Relaxed structures from a DFT study of Cl on C's site next to a vacancy of Si in SiC (P63mc); 4H polytype, on the hexagonal site of Si and the quasi-cubic site of C

They can include metastable forms, forms that only their symmetry keeps from distorting, and reference structures, such as a clean host or a free molecule. Many lattices were held, and may come from another functional. Learned potentials proposed many of the starting structures, and made any amorphous part.

A supercell with the defect (79 C, 1 Cl and 79 Si atoms, charge +1, net moment 2 μB), relaxed in HSE06:
159
Lattice="-6.1558 10.6622 0 7.6948 -2.6655 -10.0772 -12.3116 -5.3311 0" pbc="T T T"
Si 0.002 -5.336 -10.073
Si -9.214 -0.006 -10.075
Si -6.155 0.001 -10.071
Si -7.678 2.653 -10.066
Si -4.618 2.664 -10.071
Si 1.546 2.664 -10.075
C -6.156 -5.334 -8.192
C -3.064 -5.312 -8.191
C -7.688 -2.673 -8.189
C -4.612 -2.662 -8.188
C -1.529 -2.658 -8.191
C 1.539 -2.659 -8.191
C 4.611 -2.664 -8.194
C -9.236 -0.161 -8.241
C -6.153 -0.001 -8.186
C -3.074 -0.003 -8.187
C 0.004 -0.004 -8.189
C 3.086 -0.003 -8.186
Cl -10.601 2.563 -8.155
C -7.562 2.743 -8.232
C -4.603 2.66 -8.184
C -1.535 2.651 -8.191
C 1.533 2.656 -8.186
C -6.152 5.345 -8.184
C -3.081 5.327 -8.188
C -0.012 5.311 -8.194
Si 0.002 -3.552 -7.557
Si -6.161 -3.525 -7.552
Si -3.061 -3.517 -7.555
Si -4.619 -0.881 -7.558
Si -1.535 -0.884 -7.56
Si 1.539 -0.886 -7.559
Si -3.078 1.77 -7.558
Si 0.002 1.767 -7.558
Si 3.08 1.781 -7.559
Si -4.626 4.432 -7.557
Si -1.563 4.407 -7.557
Si -3.113 7.097 -7.556
Si -4.602 -5.955 -7.455
Si -7.694 -0.873 -7.549
Si 4.61 -0.885 -7.541
Si -6.166 1.773 -7.55
Si -7.683 4.432 -7.539
Si 1.549 4.437 -7.541
Si -0.227 6.965 -7.459
C -7.694 -6.222 -5.656
C -9.234 -3.554 -5.664
C -6.159 -3.553 -5.66
C -3.08 -3.553 -5.663
C -10.778 -0.891 -5.657
C -7.694 -0.891 -5.661
C -4.62 -0.891 -5.664
C -1.54 -0.89 -5.662
C 1.539 -0.889 -5.662
C -6.153 1.776 -5.659
C -3.078 1.774 -5.663
C -0.001 1.773 -5.661
C -7.693 4.447 -5.654
C -4.618 4.44 -5.662
C -1.541 4.438 -5.664
C -6.157 7.108 -5.663
C -3.082 7.106 -5.664
C -12.331 1.77 -5.645
C -10.778 4.459 -5.643
C -9.233 1.778 -5.524
Si -9.23 0.015 -5.055
Si -7.703 2.656 -5.054
Si -6.172 -5.318 -5.016
Si -7.699 -2.656 -5.039
Si -4.619 -2.661 -5.037
Si -1.539 -2.666 -5.046
Si -6.161 0.004 -5.041
Si -3.084 -0.002 -5.049
Si -0.001 -0.001 -5.048
Si 3.075 0.005 -5.044
Si -10.754 2.655 -5.036
Si -4.621 2.662 -5.041
Si -1.542 2.66 -5.046
Si 1.54 2.667 -5.046
Si -9.21 5.339 -5.019
Si -6.154 5.33 -5.038
Si -3.082 5.325 -5.039
Si 0.003 5.307 -5.021
Si -4.621 7.995 -5.046
Si -1.559 8.003 -5.017
C -9.224 -5.333 -3.158
C -10.77 -2.66 -3.156
C -7.694 -2.664 -3.15
C -3.084 -0.004 -3.156
C -1.538 2.67 -3.155
C -3.074 5.329 -3.152
C -7.701 7.989 -3.157
C -4.61 7.991 -3.158
C -4.618 -2.667 -3.149
C -12.312 0 -3.143
C -9.233 -0.009 -3.144
C -6.156 0 -3.149
C 0.002 -0.003 -3.138
C -13.853 2.666 -3.142
C -10.786 2.673 -3.144
C -7.684 2.672 -3.143
C -4.613 2.666 -3.148
C -12.311 5.332 -3.142
C -9.233 5.331 -3.141
C -6.153 5.331 -3.149
Si -10.745 -4.428 -2.559
Si -1.559 0.899 -2.561
Si -6.155 8.855 -2.561
Si -7.688 -4.435 -2.518
Si -12.307 -1.776 -2.525
Si -9.227 -1.773 -2.519
Si -6.157 -1.774 -2.521
Si -3.081 -1.78 -2.529
Si -13.851 0.888 -2.515
Si -10.764 0.889 -2.522
Si -7.696 0.893 -2.526
Si -4.622 0.891 -2.524
Si -9.228 3.548 -2.522
Si -15.389 3.555 -2.518
Si -12.314 3.557 -2.508
Si -6.153 3.554 -2.516
Si -3.08 3.555 -2.522
Si -10.771 6.221 -2.514
Si -7.69 6.212 -2.519
Si -4.614 6.212 -2.525
C -6.156 8.861 -0.65
C -10.751 -4.431 -0.649
C -12.307 -1.775 -0.626
C -9.231 -1.78 -0.619
C -6.155 -1.777 -0.623
C -13.848 0.889 -0.622
C -10.769 0.889 -0.624
C -7.69 0.888 -0.625
C -4.612 0.887 -0.623
C -1.552 0.895 -0.641
C -15.387 3.554 -0.629
C -12.312 3.555 -0.617
C -9.231 3.551 -0.624
C -6.148 3.554 -0.619
C -3.071 3.551 -0.622
C -13.843 6.223 -0.634
C -10.77 6.217 -0.621
C -7.691 6.217 -0.622
C -4.613 6.213 -0.636
C -9.235 8.881 -0.628
Si 0.008 -0.005 -0.361
Si -13.843 -2.652 -0.015
Si -10.77 -2.652 -0.012
Si -15.387 0.002 0
Si -12.309 0.008 -0.004
Si -9.229 0.002 -0.007
Si -6.159 -0.002 -0.007
Si -3.09 -0.014 -0.017
Si -10.772 2.666 -0.001
Si -7.691 2.664 -0.005
Si -4.614 2.665 -0.001
Si -9.234 5.324 -0.004
Si -10.781 7.989 -0.004
Si -7.709 7.986 -0.015

A supercell with the defect (79 C, 1 Cl and 79 Si atoms, charge +1), relaxed in HSE06:
159
Lattice="-6.1558 10.6622 0 7.6948 -2.6655 -10.0772 -12.3116 -5.3311 0" pbc="T T T"
Si 0.003 -5.339 -10.071
Si -6.157 0.004 -10.072
Si -4.622 2.669 -10.069
Si -7.674 2.658 -10.02
C -9.243 -0.206 -8.264
C -6.154 -5.337 -8.193
C -3.061 -5.313 -8.193
C -7.688 -2.674 -8.192
C -4.612 -2.66 -8.188
C -1.529 -2.656 -8.192
C 1.538 -2.655 -8.192
C 4.608 -2.662 -8.195
C -6.153 0.006 -8.188
C -3.074 -0.001 -8.188
C 0.003 -0.003 -8.19
C 3.087 -0.001 -8.187
C -7.624 2.711 -8.208
C -4.601 2.66 -8.183
C -1.535 2.652 -8.191
C 1.532 2.651 -8.188
C -3.082 5.33 -8.189
C -0.016 5.311 -8.194
C -6.152 5.352 -8.184
Cl -10.586 2.532 -8.127
Si 0.002 -3.553 -7.561
Si -6.157 -3.525 -7.554
Si -3.06 -3.521 -7.559
Si -7.679 -0.876 -7.554
Si -4.621 -0.875 -7.561
Si -1.537 -0.883 -7.561
Si 1.539 -0.885 -7.56
Si -6.198 1.802 -7.572
Si -3.083 1.774 -7.561
Si -0.002 1.765 -7.559
Si 3.08 1.779 -7.559
Si -7.676 4.395 -7.565
Si -4.63 4.434 -7.563
Si -1.569 4.408 -7.558
Si -3.115 7.099 -7.558
Si -4.594 -5.959 -7.46
Si 4.61 -0.885 -7.542
Si 1.53 4.423 -7.544
Si -0.225 6.972 -7.465
C -7.694 -6.219 -5.658
C -9.233 -3.551 -5.666
C -3.079 -3.551 -5.665
C -6.158 -3.55 -5.663
C -10.781 -0.89 -5.66
C -7.694 -0.886 -5.666
C -4.62 -0.887 -5.665
C -1.539 -0.887 -5.662
C 1.54 -0.886 -5.663
C -6.151 1.78 -5.666
C -3.077 1.776 -5.664
C -0.001 1.775 -5.662
C -4.617 4.443 -5.665
C -1.542 4.44 -5.665
C -7.692 4.451 -5.663
C -6.156 7.112 -5.665
C -3.082 7.108 -5.665
C -12.335 1.773 -5.645
C -10.777 4.463 -5.645
C -9.242 1.781 -5.449
Si -7.678 2.675 -5.052
Si -6.173 -5.313 -5.017
Si -7.697 -2.655 -5.04
Si -4.616 -2.657 -5.039
Si -1.538 -2.664 -5.049
Si -9.231 -0.013 -5.04
Si -6.157 0.012 -5.044
Si -3.082 0.002 -5.049
Si 0 0 -5.047
Si 3.076 0.007 -5.043
Si -10.785 2.675 -5.022
Si -4.62 2.665 -5.046
Si -1.542 2.661 -5.046
Si 1.539 2.665 -5.045
Si -9.205 5.341 -5.024
Si -6.155 5.332 -5.046
Si -3.084 5.327 -5.041
Si -0.002 5.31 -5.02
Si -4.621 7.998 -5.047
Si -1.564 8.007 -5.017
C -9.223 -5.33 -3.159
C -10.769 -2.66 -3.156
C -7.694 -2.662 -3.154
C -4.618 -2.666 -3.151
C -6.155 0.001 -3.152
C -3.083 -0.003 -3.155
C -4.613 2.667 -3.15
C -1.537 2.669 -3.154
C -6.154 5.331 -3.154
C -3.073 5.329 -3.154
C -7.701 7.99 -3.158
C -4.609 7.992 -3.159
C -12.312 0 -3.143
C -9.234 -0.007 -3.14
C 0.004 -0.002 -3.139
C -13.854 2.667 -3.142
C -10.788 2.674 -3.139
C -7.686 2.671 -3.143
C -12.311 5.333 -3.145
C -9.233 5.331 -3.144
Si -10.742 -4.429 -2.553
Si -1.556 0.898 -2.559
Si -6.155 8.856 -2.564
Si -7.688 -4.434 -2.514
Si -12.308 -1.776 -2.523
Si -9.226 -1.777 -2.516
Si -6.156 -1.773 -2.521
Si -3.081 -1.78 -2.53
Si -13.852 0.889 -2.515
Si -10.768 0.889 -2.518
Si -7.692 0.893 -2.525
Si -4.621 0.892 -2.526
Si -15.388 3.56 -2.515
Si -12.319 3.562 -2.504
Si -9.228 3.552 -2.52
Si -6.15 3.555 -2.518
Si -3.079 3.555 -2.524
Si -10.771 6.222 -2.515
Si -7.69 6.213 -2.522
Si -4.614 6.211 -2.531
C -6.156 8.861 -0.651
C -10.748 -4.43 -0.646
C -12.306 -1.773 -0.626
C -9.23 -1.778 -0.62
C -6.154 -1.775 -0.625
C -13.848 0.89 -0.623
C -10.769 0.891 -0.624
C -7.69 0.889 -0.626
C -4.611 0.889 -0.624
C -1.547 0.892 -0.634
C -15.385 3.559 -0.628
C -12.312 3.557 -0.616
C -9.231 3.553 -0.625
C -6.149 3.553 -0.621
C -3.07 3.55 -0.623
C -13.845 6.223 -0.638
C -10.769 6.218 -0.623
C -7.69 6.218 -0.623
C -4.613 6.209 -0.641
C -9.234 8.882 -0.629
Si 0.018 -0.006 -0.356
Si -13.841 -2.652 -0.015
Si -10.769 -2.654 -0.011
Si -12.309 0.009 -0.004
Si -9.229 0.002 -0.006
Si -6.158 -0.002 -0.007
Si -3.09 -0.014 -0.018
Si -16.905 2.658 -0.021
Si -10.774 2.668 0
Si -7.692 2.664 -0.005
Si -4.614 2.665 -0.003
Si -9.236 5.325 -0.004
Si -6.15 5.328 -0.002
Si -3.074 5.332 -0.005
Si -10.782 7.99 -0.005
Si -7.709 7.986 -0.017
